Relaxed crystal structures

Ge2Se3 (R-3m), relaxed in r2SCAN+D4:
{"group": "R-3m", "cell": {"a": 3.716, "c": 27.923}, "sites": [["Ge", "6c", 0, 0, 0.3947], ["Se", "3a", 0, 0, 0], ["Se", "6c", 0, 0, 0.2216]]}

Ge4Se3S (P-1), relaxed in r2SCAN+D4:
{"group": "P-1", "cell": {"a": 5.904, "b": 5.905, "c": 11.524, "alpha": 101.64, "beta": 102.07, "gamma": 101.27}, "sites": [["Ge", "2i", 0.1277, 0.2472, 0.1258], ["Ge", "2i", 0.2428, 0.6156, 0.6219], ["Ge", "2i", 0.2425, 0.8703, 0.3788], ["Ge", "2i", 0.3631, 0.2536, 0.8672], ["Se", "2i", 0.2084, 0.6963, 0.1516], ["Se", "2i", 0.2964, 0.807, 0.8494], ["Se", "2i", 0.304, 0.2979, 0.3542], ["S", "2i", 0.1887, 0.2123, 0.651]]}

Ge4SeS3 (P-1), relaxed in r2SCAN+D4:
{"group": "P-1", "cell": {"a": 5.793, "b": 5.792, "c": 11.305, "alpha": 101.81, "beta": 101.52, "gamma": 101.97}, "sites": [["Ge", "2i", 0.1137, 0.2533, 0.1182], ["Ge", "2i", 0.2448, 0.6233, 0.6303], ["Ge", "2i", 0.2412, 0.8633, 0.3704], ["Ge", "2i", 0.379, 0.2477, 0.8767], ["Se", "2i", 0.2993, 0.2977, 0.3495], ["S", "2i", 0.194, 0.2142, 0.6576], ["S", "2i", 0.2083, 0.6945, 0.1503], ["S", "2i", 0.2959, 0.8086, 0.8505]]}
